Relaxed point defects in SnHfO4 (P2/c)

Each is one defect in a periodic cell, named by the atoms that it adds and removes. Nearby atoms may have rearranged, and its site needn't be the most stable one. Unless it was free, the lattice is the bulk crystal's, which may come from another functional.

Hf in place of one O atom (Hf17O63Sn16, charge +4), loosely relaxed in r2SCAN:
96
Lattice="9.657 -5.7399 0.0321 -9.657 -5.7399 -0.0321 0.2382 -5.7399 -10.467" pbc="T T T"
O -0.942 -12.093 -10.111
O 4.07 -12.128 -10.109
O 3.797 -9.408 -10.139
O -0.81 -6.35 -10.08
O -1.2 -14.845 -10.038
O -5.831 -12.223 -10.004
O -1.118 -9.251 -10.006
O -6.08 -9.34 -9.949
Hf -7.231 -11.004 -9.329
Hf -2.358 -13.284 -9.247
Hf 2.714 -13.149 -9.202
Sn 5.144 -10.565 -9.153
Sn -4.388 -10.336 -9.15
Hf -2.08 -7.506 -9.183
Sn 0.124 -10.599 -9.149
Hf 2.622 -8.184 -9.122
Sn 0.035 -15.324 -8.577
O 1.196 -12.259 -8.262
O -3.617 -12.028 -8.26
O 1.437 -6.587 -8.267
O 6.163 -12.075 -8.177
O 1.496 -9.476 -8.155
O 6.312 -9.174 -8.25
O -3.282 -9.072 -8.201
O -5.902 -10.765 -7.653
O -1.047 -13.835 -7.525
O 3.856 -10.952 -7.52
O -6.062 -8.045 -7.48
O -0.985 -10.925 -7.439
O 3.725 -8.105 -7.394
O -1.084 -8.002 -7.435
O -0.995 -5.131 -7.385
Sn -4.693 -6.732 -6.559
Sn 0.181 -6.711 -6.572
Sn 0.13 -12.436 -6.498
Hf -2.216 -9.551 -6.506
Hf 7.26 -9.638 -6.471
Sn 4.954 -6.722 -6.547
Hf 2.626 -9.711 -6.384
Hf -6.936 -9.555 -6.281
O 1.478 -13.765 -5.68
O -3.668 -10.803 -5.745
O 1.509 -7.999 -5.69
O 6.298 -7.961 -5.672
O 1.235 -5.093 -5.706
O 1.212 -10.9 -5.571
O 5.999 -10.874 -5.581
O -3.378 -7.966 -5.648
O 3.772 -6.187 -4.951
O -5.894 -6.275 -4.901
O -1.224 -3.49 -4.859
O -1.014 -12.1 -4.839
O -1.216 -9.2 -4.783
O -0.942 -6.38 -4.842
O 3.662 -9.162 -4.73
O -5.924 -9.113 -4.719
Hf 2.51 -7.495 -3.999
Sn 0.064 -4.777 -3.966
Sn -4.633 -10.499 -3.941
Sn 0.037 -10.508 -3.901
Sn 4.919 -10.513 -3.86
Hf 7.367 -7.661 -3.896
Hf -2.322 -7.577 -3.91
Hf -7.197 -7.504 -3.896
O 1.349 -9.134 -3.13
O 6.032 -6.369 -3.069
O 1.39 -3.475 -3.132
O 1.114 -12.078 -2.986
O -3.394 -9.204 -3.043
O 6.226 -9.225 -3.008
O -3.708 -6.364 -3.007
O 1.222 -6.28 -2.991
O 3.843 -5.126 -2.254
O -1.036 -10.843 -2.193
O -6.175 -7.979 -2.199
O -1.26 -7.968 -2.178
O 3.585 -7.92 -2.229
O -5.917 -5.097 -2.211
O -1.041 -5.105 -2.238
O -1.27 -2.263 -2.178
Hf 2.419 -9.424 -1.513
Hf 2.413 -3.944 -1.434
Hf -2.347 -9.592 -1.322
Sn -4.879 -6.702 -1.331
Sn 0.027 -6.676 -1.319
Sn 4.965 -6.694 -1.347
Hf -2.351 -3.841 -1.312
Sn 0.023 -0.96 -1.247
O 1.261 -10.823 -0.538
O -3.598 -7.983 -0.447
O 1.353 -7.962 -0.381
O 6.138 -8.033 -0.358
O 6.02 -5.154 -0.388
O -3.773 -5.14 -0.405
O 1.338 -2.33 -0.41
O 1.136 -5.163 -0.337

Hf in place of one O atom (Hf17O63Sn16, charge +6), loosely relaxed in r2SCAN:
96
Lattice="9.657 -5.7399 0.0321 -9.657 -5.7399 -0.0321 0.2382 -5.7399 -10.467" pbc="T T T"
O 3.947 -11.993 -10.157
O -0.805 -12.129 -10.057
O -5.767 -12.046 -10.137
O -1.117 -9.219 -10.085
O -1.076 -14.946 -10.004
O -5.892 -9.186 -10.015
O -0.879 -6.362 -10.031
O 3.777 -9.125 -9.946
Hf 2.618 -13.224 -9.283
Hf -2.222 -13.285 -9.178
Sn -4.625 -10.535 -9.156
Sn 0.187 -10.511 -9.199
Sn 5.092 -10.494 -9.187
Hf -2.227 -7.637 -9.193
Sn 0.193 -16.236 -9.112
Hf 2.588 -7.49 -9.063
O 1.514 -14.878 -8.325
O 6.191 -12.044 -8.262
O -3.332 -9.224 -8.287
O 1.468 -9.181 -8.338
O 6.336 -9.183 -8.309
O -3.595 -12.102 -8.239
O 1.369 -12.018 -8.208
O 1.309 -6.258 -8.061
O -5.871 -7.895 -7.554
O -1.165 -13.711 -7.465
O -5.804 -10.87 -7.457
O -0.911 -10.86 -7.486
O 3.977 -10.874 -7.48
O -1.214 -8.01 -7.434
O 3.594 -8.019 -7.393
O -0.83 -5.078 -7.325
Hf -6.916 -9.312 -6.839
Hf 2.523 -9.742 -6.688
Sn 0.143 -12.469 -6.569
Hf -2.233 -9.635 -6.594
Hf 7.349 -9.559 -6.623
Sn -4.538 -6.661 -6.578
Sn 0.061 -6.813 -6.533
Sn 4.886 -6.738 -6.542
O -3.621 -10.912 -5.705
O -8.187 -8.1 -5.691
O 1.384 -8.06 -5.657
O 1.26 -10.96 -5.576
O 6.188 -10.903 -5.579
O -3.375 -8.041 -5.601
O 6.17 -7.999 -5.645
O 8.42 -8.973 -4.972
O -1.074 -12.056 -4.915
O 3.641 -9.415 -4.917
O -5.742 -6.445 -4.899
O -6.125 -9.415 -4.81
O -1.203 -9.19 -4.82
O 3.586 -6.445 -4.845
O -0.761 -6.129 -4.74
Sn -4.382 -10.273 -4.01
Hf -7.162 -7.474 -3.98
Hf 7.21 -7.517 -3.978
Sn 0.008 -10.585 -3.935
Sn 4.984 -10.582 -3.922
Hf 2.482 -8.154 -3.927
Hf -2.192 -7.517 -3.921
Hf 2.487 -5.217 -3.769
Sn -0.514 -4.294 -3.596
O 6.291 -9.253 -3.087
O 5.882 -6.278 -3.07
O 1.352 -3.651 -3.132
O 1.082 -12.196 -3.013
O -3.346 -9.041 -2.972
O 1.285 -6.542 -3.026
O -3.612 -6.367 -3.012
O 1.36 -9.441 -2.938
O -1.175 -2.444 -2.364
O -6.166 -8.016 -2.263
O -5.878 -5.18 -2.293
O 3.703 -5.012 -2.292
O -1.155 -10.966 -2.248
O 3.595 -8.062 -2.211
O -1.175 -8.035 -2.219
O -1.179 -5.255 -2.057
Sn 0.069 -6.768 -1.286
Sn -4.802 -6.748 -1.34
Sn 4.831 -6.705 -1.34
Sn -0.046 -0.984 -1.295
Hf 2.49 -9.74 -1.173
Hf -2.316 -9.573 -1.238
Hf -2.534 -3.866 -1.237
Hf 2.453 -3.697 -1.046
O 1.39 -8.037 -0.465
O 6.163 -7.954 -0.469
O 5.893 -5.09 -0.485
O -3.484 -7.987 -0.444
O -3.753 -5.166 -0.38
O 1.135 -5.136 -0.444
O 1.289 -2.231 -0.381
O 1.08 -10.916 -0.336

Hf in place of one O atom (Hf17O63Sn16, charge +3, atomic moments summing to 0.7 μB), loosely relaxed in r2SCAN:
96
Lattice="9.657 -5.7399 0.0321 -9.657 -5.7399 -0.0321 0.2382 -5.7399 -10.467" pbc="T T T"
O -1.264 -14.833 -10.096
O -0.922 -12.094 -10.103
O 4.043 -12.142 -10.095
O 3.79 -9.382 -10.122
O -0.816 -6.341 -10.065
O -5.816 -12.126 -9.959
O -6.017 -9.329 -9.988
O -1.097 -9.247 -10.019
Hf -2.353 -13.285 -9.267
Hf 2.713 -13.218 -9.161
Hf -7.323 -10.847 -9.214
Sn 0.155 -10.585 -9.153
Sn 5.122 -10.568 -9.151
Sn -4.413 -10.406 -9.161
Hf -2.094 -7.531 -9.184
Hf 2.65 -8.073 -9.134
Sn -0.074 -15.479 -8.665
O 1.224 -12.236 -8.261
O 6.316 -9.187 -8.256
O 6.151 -12.096 -8.202
O -3.58 -12.048 -8.234
O 1.526 -9.432 -8.194
O -3.276 -9.126 -8.234
O 1.461 -6.585 -8.207
O -1.048 -13.864 -7.555
O -5.852 -10.792 -7.6
O -0.967 -10.923 -7.45
O 3.878 -10.932 -7.496
O 3.742 -8.103 -7.389
O -6.003 -8.018 -7.448
O -1.084 -8.018 -7.439
O -1.067 -5.177 -7.325
Sn 0.168 -6.72 -6.557
Sn 0.126 -12.455 -6.526
Hf -2.224 -9.566 -6.52
Hf 7.258 -9.603 -6.46
Sn -4.672 -6.72 -6.55
Sn 4.949 -6.709 -6.538
Hf 2.617 -9.693 -6.417
Hf -6.97 -9.541 -6.336
O 1.467 -13.755 -5.68
O -3.658 -10.809 -5.723
O -3.356 -7.968 -5.663
O 1.496 -8.007 -5.684
O 1.227 -5.095 -5.699
O 1.214 -10.901 -5.597
O 6.015 -10.869 -5.576
O 6.289 -7.946 -5.649
O -1.014 -12.103 -4.859
O -5.874 -6.287 -4.886
O 3.779 -6.218 -4.918
O -1.218 -9.211 -4.789
O -0.935 -6.392 -4.82
O -1.222 -3.479 -4.843
O 3.655 -9.175 -4.742
O -5.937 -9.119 -4.746
Hf 2.504 -7.518 -3.992
Sn 0.068 -4.778 -3.962
Sn -4.665 -10.5 -3.945
Sn 0.048 -10.515 -3.918
Sn 4.924 -10.509 -3.866
Hf -2.328 -7.574 -3.913
Hf 7.37 -7.642 -3.88
Hf -7.187 -7.516 -3.906
O -3.422 -9.193 -3.067
O 1.354 -9.151 -3.121
O 1.396 -3.483 -3.126
O 1.113 -12.088 -3.009
O 6.232 -9.217 -3.009
O -3.708 -6.362 -3.009
O 1.214 -6.3 -2.992
O 6.033 -6.349 -3.047
O -1.033 -10.838 -2.199
O -6.176 -7.965 -2.195
O -1.272 -7.97 -2.184
O 3.588 -7.924 -2.235
O -5.902 -5.087 -2.222
O -1.039 -5.106 -2.238
O 3.832 -5.118 -2.242
O -1.255 -2.247 -2.172
Hf 2.431 -9.441 -1.493
Hf -2.386 -9.598 -1.358
Hf 2.411 -3.927 -1.413
Sn -4.893 -6.678 -1.321
Sn 0.027 -6.689 -1.317
Sn 4.944 -6.694 -1.335
Hf -2.344 -3.837 -1.313
Sn 0.041 -0.936 -1.24
O 1.32 -10.861 -0.555
O -3.626 -7.976 -0.457
O 1.347 -7.98 -0.372
O 6.156 -8.02 -0.376
O 1.126 -5.153 -0.361
O -3.735 -5.148 -0.411
O 5.997 -5.148 -0.391
O 1.344 -2.318 -0.416

Hf in place of one O atom (Hf17O63Sn16, charge +1, atomic moments summing to 0.8 μB), loosely relaxed in r2SCAN:
96
Lattice="9.657 -5.7399 0.0321 -9.657 -5.7399 -0.0321 0.2382 -5.7399 -10.467" pbc="T T T"
O -1.271 -14.85 -10.117
O 4.029 -12.179 -10.074
O -0.903 -12.101 -10.093
O 3.771 -9.354 -10.093
O -0.84 -6.311 -10.058
O -5.718 -12.101 -9.973
O -5.928 -9.338 -10.043
O -1.074 -9.228 -10.023
Hf -2.326 -13.307 -9.263
Sn 0.186 -10.569 -9.165
Sn -4.392 -10.461 -9.192
Hf -2.111 -7.539 -9.172
Hf 2.665 -13.32 -9.135
Hf -7.312 -10.763 -9.121
Sn 5.078 -10.579 -9.146
Hf 2.657 -7.911 -9.14
Sn -0.082 -15.662 -8.751
O 1.229 -12.221 -8.268
O -3.27 -9.157 -8.259
O 6.314 -9.205 -8.265
O -3.533 -12.063 -8.223
O 6.14 -12.106 -8.213
O 1.552 -9.398 -8.237
O 1.41 -6.622 -8.17
O -1.074 -13.865 -7.559
O -5.792 -10.786 -7.566
O -0.958 -10.895 -7.468
O 3.907 -10.882 -7.45
O 3.745 -8.065 -7.389
O -5.992 -7.96 -7.416
O -1.104 -8.019 -7.427
O -1.123 -5.198 -7.295
Sn 0.1 -12.445 -6.557
Hf 2.602 -9.654 -6.46
Hf -2.237 -9.573 -6.526
Hf 7.266 -9.572 -6.463
Sn -4.667 -6.702 -6.538
Sn 0.159 -6.711 -6.538
Sn 4.95 -6.675 -6.536
Hf -7.095 -9.49 -6.44
O 1.406 -13.726 -5.666
O -3.639 -10.816 -5.696
O -3.348 -7.97 -5.668
O 1.477 -8.015 -5.664
O 1.213 -10.888 -5.634
O 6.026 -10.856 -5.571
O 6.28 -7.931 -5.636
O 1.215 -5.107 -5.642
O -1.023 -12.096 -4.872
O -5.851 -6.318 -4.851
O 3.814 -6.288 -4.873
O -5.976 -9.168 -4.79
O -1.214 -9.223 -4.791
O 3.642 -9.197 -4.757
O -0.954 -6.397 -4.802
O -1.23 -3.472 -4.821
Sn -4.713 -10.5 -3.952
Hf 2.502 -7.543 -3.974
Sn 0.069 -10.532 -3.937
Sn 4.924 -10.504 -3.874
Hf -7.171 -7.567 -3.924
Hf -2.33 -7.586 -3.915
Hf 7.358 -7.614 -3.873
Sn 0.069 -4.781 -3.947
O -3.443 -9.195 -3.074
O 1.367 -9.185 -3.118
O 1.391 -3.489 -3.092
O 1.126 -12.106 -3.03
O 6.237 -9.207 -3.011
O -3.689 -6.358 -3.021
O 1.191 -6.333 -2.999
O 6.029 -6.33 -3.017
O -1.024 -10.831 -2.209
O -6.153 -7.971 -2.202
O -1.282 -7.977 -2.185
O 3.598 -7.946 -2.239
O -5.878 -5.087 -2.232
O -1.039 -5.101 -2.23
O 3.804 -5.119 -2.224
O -1.244 -2.219 -2.173
Hf 2.434 -9.478 -1.463
Hf -2.413 -9.612 -1.373
Hf 2.417 -3.904 -1.368
Sn -4.87 -6.67 -1.329
Sn 0.026 -6.694 -1.318
Sn 4.913 -6.695 -1.314
Hf -2.331 -3.817 -1.314
Sn 0.058 -0.906 -1.232
O 1.34 -10.887 -0.547
O -3.61 -7.978 -0.473
O 1.351 -7.976 -0.423
O 6.178 -8.005 -0.385
O -3.673 -5.146 -0.438
O 1.109 -5.136 -0.389
O 5.97 -5.133 -0.387
O 1.343 -2.297 -0.427

Hf in place of one O atom (Hf17O63Sn16, charge +5, atomic moments summing to 0.7 μB), loosely relaxed in r2SCAN:
96
Lattice="9.657 -5.7399 0.0321 -9.657 -5.7399 -0.0321 0.2382 -5.7399 -10.467" pbc="T T T"
O -1.182 -14.805 -10.152
O -0.945 -12.074 -10.125
O 4.068 -12.098 -10.122
O 3.784 -9.39 -10.138
O -5.822 -12.229 -10.011
O -1.112 -9.239 -10.006
O -0.838 -6.304 -10.046
O -6.057 -9.332 -9.929
Hf -7.09 -10.995 -9.255
Hf -2.27 -13.303 -9.181
Hf 2.703 -13.101 -9.206
Sn 5.148 -10.549 -9.165
Sn -4.325 -10.352 -9.156
Sn -0.211 -16.092 -9.101
Sn 0.126 -10.602 -9.141
Hf 2.602 -8.194 -9.124
Hf -2.136 -7.591 -9.139
O -3.615 -12.052 -8.272
O 6.365 -9.217 -8.269
O 1.398 -6.524 -8.276
O 1.203 -12.226 -8.244
O 6.14 -12.109 -8.215
O -3.272 -9.081 -8.172
O 1.475 -9.453 -8.138
O -5.864 -10.745 -7.61
O -1.094 -13.822 -7.501
O 3.862 -10.934 -7.535
O -6.092 -8.029 -7.484
O -1.002 -10.935 -7.446
O 3.701 -8.077 -7.406
O -1.068 -8.025 -7.424
O -1.017 -5.22 -7.39
Sn -4.684 -6.701 -6.563
Sn 0.104 -12.478 -6.505
Hf -2.196 -9.577 -6.468
Hf 7.333 -9.585 -6.474
Sn 0.192 -6.742 -6.521
Sn 4.958 -6.734 -6.542
Hf 2.619 -9.731 -6.375
Hf -6.945 -9.513 -6.251
O -3.66 -10.819 -5.738
O -3.373 -7.958 -5.674
O 1.515 -8.011 -5.669
O 6.288 -7.968 -5.653
O 1.242 -5.085 -5.714
O 1.481 -13.748 -5.644
O 1.199 -10.906 -5.57
O 6.03 -10.851 -5.597
O -5.887 -6.252 -4.91
O 3.777 -6.2 -4.939
O -1.015 -12.082 -4.819
O -1.208 -9.177 -4.767
O -0.932 -6.348 -4.837
O -1.201 -3.464 -4.834
O 3.658 -9.157 -4.729
O -5.925 -9.095 -4.701
Sn -4.653 -10.511 -3.954
Hf 2.522 -7.5 -3.977
Sn 0.091 -4.753 -3.96
Sn 0.04 -10.495 -3.894
Sn 4.932 -10.491 -3.875
Hf 7.36 -7.645 -3.895
Hf -7.179 -7.47 -3.88
Hf -2.328 -7.528 -3.945
O -3.439 -9.16 -3.104
O 1.348 -9.127 -3.101
O 6.039 -6.346 -3.05
O 1.394 -3.439 -3.114
O 6.226 -9.205 -2.997
O -3.698 -6.332 -3.015
O 1.233 -6.269 -2.982
O 1.151 -12.021 -2.941
O 3.839 -5.132 -2.256
O -1.031 -10.824 -2.158
O -6.17 -7.975 -2.183
O -1.28 -7.941 -2.215
O 3.58 -7.938 -2.199
O -5.925 -5.107 -2.205
O -1.019 -5.087 -2.24
O -1.281 -2.238 -2.157
Hf 2.422 -9.43 -1.494
Hf -2.429 -9.535 -1.408
Hf 2.42 -3.954 -1.437
Sn -4.844 -6.707 -1.342
Sn 0.023 -6.682 -1.319
Sn 4.97 -6.694 -1.338
Hf -2.34 -3.852 -1.326
Sn 0.025 -0.97 -1.276
O 1.172 -10.783 -0.384
O -3.581 -7.969 -0.429
O 1.355 -7.97 -0.361
O -3.77 -5.117 -0.431
O 6.028 -5.135 -0.401
O -3.512 -2.292 -0.376
O 1.309 -2.304 -0.401
O 1.148 -5.166 -0.326

Sn in place of one O atom (Hf16O63Sn17, charge +2), loosely relaxed in r2SCAN:
96
Lattice="9.657 -5.7399 0.0321 -9.657 -5.7399 -0.0321 0.2382 -5.7399 -10.467" pbc="T T T"
O 4.034 -11.952 -10.224
O -0.919 -6.618 -10.209
O -1.14 -14.75 -10.094
O -5.734 -12.064 -10.069
O 3.801 -9.22 -10.059
O -0.796 -12.149 -10.003
O -1.145 -9.314 -10.047
O -5.981 -9.119 -9.916
Hf -2.375 -13.24 -9.269
Sn 5.145 -10.477 -9.202
Hf -2.274 -7.749 -9.151
Hf 2.678 -7.708 -9.168
Sn 0.153 -5.344 -9.163
Sn -4.685 -10.499 -9.139
Sn 0.21 -10.491 -9.149
Hf 2.957 -13.01 -8.982
Sn 0.588 -14.359 -8.833
O 6.08 -12.144 -8.285
O 1.561 -9.285 -8.263
O 6.389 -9.188 -8.281
O -3.612 -12.072 -8.214
O 1.323 -12.013 -8.184
O -3.36 -9.259 -8.244
O 1.295 -6.639 -8.128
O 3.836 -11.019 -7.602
O -1.006 -13.739 -7.54
O -5.859 -10.869 -7.47
O -0.939 -10.866 -7.441
O -1.155 -8.066 -7.438
O 3.732 -8.069 -7.408
O -5.913 -8.015 -7.355
O -1.076 -5.337 -7.333
Sn 0.155 -12.339 -6.455
Hf -2.26 -9.613 -6.509
Hf 2.598 -9.624 -6.536
Hf 7.411 -9.633 -6.533
Sn -4.607 -6.677 -6.527
Sn 4.943 -6.718 -6.494
Hf -7.035 -9.587 -6.449
Sn 0.116 -6.808 -6.428
O 1.454 -13.717 -5.678
O -3.639 -10.845 -5.663
O -3.344 -7.971 -5.654
O 6.339 -7.972 -5.698
O 1.203 -5.098 -5.675
O 1.24 -10.812 -5.579
O 6.029 -10.805 -5.638
O 1.476 -8.049 -5.604
O -5.809 -6.333 -4.866
O -1.179 -3.487 -4.858
O -1.014 -12.047 -4.82
O -6.016 -9.227 -4.812
O -1.198 -9.196 -4.796
O 3.64 -9.218 -4.793
O 3.83 -6.35 -4.806
O -0.96 -6.378 -4.742
Sn -4.686 -10.517 -3.938
Sn 0.097 -10.451 -3.877
Sn 4.905 -10.498 -3.891
Hf -7.137 -7.594 -3.949
Hf -2.337 -7.597 -3.889
Hf 2.533 -7.636 -3.872
Hf 7.353 -7.649 -3.938
Sn 0.11 -4.764 -3.924
O 1.154 -12.115 -3.113
O -3.408 -9.212 -3.056
O 1.414 -3.476 -3.052
O 6.219 -9.221 -3.044
O 6.044 -6.371 -3.048
O -3.676 -6.322 -3.013
O 1.224 -6.324 -2.995
O 1.397 -9.196 -2.947
O -1.025 -10.863 -2.199
O -6.118 -7.969 -2.219
O -1.236 -7.955 -2.191
O -5.883 -5.061 -2.201
O -1.031 -5.111 -2.212
O 3.851 -5.095 -2.235
O -1.266 -2.313 -2.236
O 3.561 -7.977 -2.126
Sn 4.951 -6.695 -1.361
Sn 0.081 -1.056 -1.424
Hf -2.326 -9.559 -1.329
Sn -4.859 -6.66 -1.329
Sn 0.061 -6.659 -1.314
Hf -2.407 -3.892 -1.335
Hf 2.48 -3.895 -1.321
Hf 2.444 -9.58 -1.211
O 1.181 -11.007 -0.525
O -3.581 -7.975 -0.48
O 6.121 -8.053 -0.418
O 1.136 -5.115 -0.374
O 6.056 -5.124 -0.402
O 1.349 -2.313 -0.424
O 1.302 -7.942 -0.258
O -3.709 -5.166 -0.34

Sn in place of one O atom (Hf16O63Sn17, charge +4), loosely relaxed in r2SCAN:
96
Lattice="9.657 -5.7399 0.0321 -9.657 -5.7399 -0.0321 0.2382 -5.7399 -10.467" pbc="T T T"
O 4.033 -11.924 -10.244
O -0.899 -6.56 -10.152
O -5.729 -12.061 -10.081
O 3.789 -9.205 -10.054
O -1.161 -15.014 -10.014
O -1.151 -9.345 -10.045
O -0.729 -12.364 -9.946
O -5.966 -9.135 -9.928
Hf -2.501 -13.286 -9.232
Sn 5.122 -10.475 -9.197
Hf -2.264 -7.737 -9.157
Hf 2.668 -7.679 -9.161
Sn 0.128 -5.172 -9.177
Hf 3.069 -13.077 -9.08
Sn -4.663 -10.508 -9.136
Sn 0.215 -10.497 -9.147
Sn 0.385 -14.028 -9.01
O 6.053 -12.159 -8.288
O 1.567 -9.306 -8.265
O 6.345 -9.183 -8.256
O 1.307 -12.27 -8.245
O -3.613 -12.068 -8.195
O -3.34 -9.263 -8.245
O 1.299 -6.483 -8.185
O 3.808 -11.045 -7.612
O -1.076 -13.691 -7.521
O -5.837 -10.876 -7.468
O -0.878 -10.866 -7.44
O -5.945 -8.063 -7.381
O 3.72 -8.054 -7.405
O -1.148 -8.026 -7.44
O -0.981 -5.206 -7.447
Hf -2.246 -9.603 -6.507
Hf 2.615 -9.622 -6.525
Hf 7.403 -9.613 -6.506
Sn 0.145 -6.778 -6.471
Sn -4.631 -6.704 -6.527
Sn 4.942 -6.718 -6.472
Sn 0.143 -12.361 -6.409
Hf -6.99 -9.635 -6.384
O 1.465 -13.753 -5.71
O -3.622 -10.845 -5.661
O 6.029 -10.818 -5.659
O -3.341 -7.98 -5.653
O 6.336 -7.979 -5.684
O 1.215 -5.115 -5.664
O 1.262 -10.845 -5.58
O 1.483 -8.041 -5.628
O -5.811 -6.345 -4.865
O -1.173 -3.47 -4.859
O -1.001 -12.048 -4.784
O -6.003 -9.219 -4.78
O -1.183 -9.191 -4.791
O 3.644 -9.219 -4.783
O -0.977 -6.342 -4.805
O 3.828 -6.332 -4.8
Sn -4.677 -10.512 -3.933
Sn 0.108 -10.45 -3.873
Sn 4.916 -10.513 -3.9
Hf -7.155 -7.583 -3.935
Hf -2.313 -7.587 -3.902
Hf 2.537 -7.635 -3.888
Hf 7.354 -7.65 -3.916
Sn 0.109 -4.752 -3.937
O -3.402 -9.204 -3.067
O 1.183 -12.078 -3.037
O 6.213 -9.222 -3.045
O 6.061 -6.351 -3.04
O -3.665 -6.329 -3.014
O 1.222 -6.318 -3.02
O 1.404 -3.464 -3.049
O 1.393 -9.185 -2.937
O -1.021 -10.879 -2.198
O -6.118 -7.974 -2.223
O -1.236 -7.978 -2.156
O -5.869 -5.066 -2.192
O -1.044 -5.128 -2.223
O 3.851 -5.092 -2.23
O -1.272 -2.314 -2.21
O 3.551 -7.978 -2.117
Hf -2.36 -9.614 -1.375
Sn 4.957 -6.699 -1.377
Sn 0.075 -6.647 -1.369
Sn 0.058 -1.043 -1.38
Sn -4.844 -6.68 -1.337
Hf -2.42 -3.897 -1.341
Hf 2.482 -3.883 -1.32
Hf 2.46 -9.592 -1.241
O -3.572 -8.023 -0.482
O 1.092 -10.888 -0.394
O 6.114 -8.062 -0.415
O 1.096 -5.114 -0.371
O 6.042 -5.14 -0.394
O 1.353 -2.282 -0.418
O 1.365 -7.895 -0.253
O -3.664 -5.225 -0.312

Sn in place of one O atom (Hf16O63Sn17, charge +6), loosely relaxed in r2SCAN:
96
Lattice="9.657 -5.7399 0.0321 -9.657 -5.7399 -0.0321 0.2382 -5.7399 -10.467" pbc="T T T"
O 4.093 -12.057 -10.119
O -0.824 -6.563 -10.125
O -0.886 -12.299 -10.032
O -5.638 -12.186 -9.991
O -1.156 -9.333 -10.044
O 3.751 -9.285 -10.042
O -5.95 -9.182 -9.993
O -0.959 -15.265 -9.925
Hf -2.689 -13.076 -9.257
Sn 0.414 -5.233 -9.312
Sn 5.128 -10.503 -9.176
Hf -2.256 -7.704 -9.182
Sn 0.146 -13.803 -9.136
Hf 3 -13.215 -9.073
Sn -4.699 -10.486 -9.104
Sn 0.22 -10.446 -9.136
Hf 2.7 -7.787 -9.115
O 1.357 -15.166 -8.308
O 1.237 -12.298 -8.274
O 6.305 -9.084 -8.312
O 6.246 -12.016 -8.186
O 1.581 -9.343 -8.186
O -3.377 -9.197 -8.245
O 1.22 -6.583 -8.12
O -3.625 -11.933 -8.032
O -1.174 -13.664 -7.574
O 3.852 -11.05 -7.577
O -5.93 -10.885 -7.487
O -0.906 -10.851 -7.457
O -5.931 -8.068 -7.386
O -1.188 -7.975 -7.425
O 3.719 -8.078 -7.344
Hf 2.677 -9.722 -6.456
Hf -7.157 -9.633 -6.488
Hf -2.323 -9.63 -6.507
Sn -4.61 -6.717 -6.536
Sn 0.094 -12.356 -6.407
Hf 7.129 -9.363 -6.439
Sn 0.185 -6.994 -6.361
Sn 4.804 -6.625 -6.425
O 1.026 -5.141 -5.782
O 1.392 -13.745 -5.709
O 1.243 -10.877 -5.574
O -3.705 -10.805 -5.609
O 6.008 -10.789 -5.646
O 1.535 -8.148 -5.562
O -3.368 -7.999 -5.619
O 6.201 -7.907 -5.606
O 8.407 -9.171 -4.889
O -1.051 -6.354 -4.867
O -5.82 -6.34 -4.88
O -1.075 -12.038 -4.801
O -6.113 -9.249 -4.816
O -1.172 -9.184 -4.824
O 3.728 -6.295 -4.759
O 3.667 -9.239 -4.722
Hf -7.167 -7.615 -3.991
Sn 0.027 -4.738 -3.996
Sn 4.925 -10.557 -3.865
Sn -4.771 -10.472 -3.898
Sn 0.085 -10.474 -3.872
Hf -2.332 -7.634 -3.882
Hf 2.549 -7.659 -3.842
Hf 7.33 -7.611 -3.815
O 1.153 -12.123 -3.078
O 1.173 -6.327 -3.097
O 1.332 -3.487 -3.059
O -3.395 -9.255 -3.031
O 6.21 -9.242 -3.017
O -3.672 -6.371 -2.979
O 5.993 -6.348 -3.025
O 1.376 -9.209 -2.936
O -1.093 -5.152 -2.273
O -1.026 -10.941 -2.189
O -6.16 -8.011 -2.234
O 3.809 -5.118 -2.165
O -1.297 -2.368 -2.185
O -1.235 -8.032 -2.127
O 3.531 -7.979 -2.078
O -5.828 -5.099 -2.141
Sn 0.062 -6.641 -1.44
Sn 0.077 -1.128 -1.42
Hf -2.352 -9.669 -1.348
Hf 2.488 -9.605 -1.291
Sn -4.872 -6.761 -1.329
Sn 4.94 -6.71 -1.337
Hf -2.454 -3.96 -1.308
Hf 2.419 -3.888 -1.341
O -3.567 -8.098 -0.483
O -8.411 -5.285 -0.527
O 1.061 -5.16 -0.371
O 6.052 -5.184 -0.36
O -3.547 -2.359 -0.443
O 1.331 -2.332 -0.367
O 1.256 -7.957 -0.235
O -3.614 -5.371 -0.186
